Relaxed structures: Fm-3m HfC(100) on Fm-3m CaO(100)

1 cell of HfC(100) on 1 of CaO(100), with [01-1] along [011]; the film is strained by +3.5% and +3.5% in the plane and −1.1% along its normal. The learned potential PET-MAD placed the film on the substrate, for up to three pairs of terminations. DFT then relaxed up to 6 Å on each side of the interface, with the rest of the substrate held and the rest of the film rigid, and the same atoms of each slab alone.

The interface (5 C, 8 Ca, 5 Hf and 8 O atoms), relaxed in r2SCAN+rVV10:
26
Lattice="3.3892 0 0 0 3.3892 0 0 0 43.2" pbc="T T F"
Ca 1.695 1.692 7.483
O 3.389 3.386 7.514
Ca 0.001 3.388 9.849
O 1.694 1.694 9.859
O 0 0 12.241
Ca 1.695 1.695 12.241
Ca 0 0 14.637
O 1.695 1.695 14.637
O 0 0 17.034
Ca 1.695 1.695 17.034
Ca 0 0 19.43
O 1.695 1.695 19.43
O 0.001 0 21.804
Ca 1.696 1.694 21.816
Ca 0.002 0 24.189
O 1.696 1.694 24.263
Hf 1.697 1.695 26.61
C 0.002 3.388 26.62
Hf 0.003 0 28.89
C 1.697 1.694 28.884
C 0.003 0 31.18
Hf 1.697 1.694 31.18
Hf 0.004 0.001 33.443
C 1.694 1.692 33.485
Hf 1.697 1.694 35.668
C 0.001 3.385 35.739

The strained slab of Fm-3m HfC(100) alone (5 C and 5 Hf atoms), relaxed in r2SCAN+rVV10:
10
Lattice="3.3892 0 0 0 3.3892 0 0 0 22.4" pbc="T T F"
C 0.005 3.385 6.645
Hf 1.701 1.693 6.71
C 1.701 1.692 8.901
Hf 0.007 3.387 8.92
Hf 1.701 1.693 11.2
C 0.007 3.387 11.2
C 1.698 1.69 13.505
Hf 0.008 3.389 13.463
Hf 1.701 1.693 15.688
C 0.005 3.383 15.759
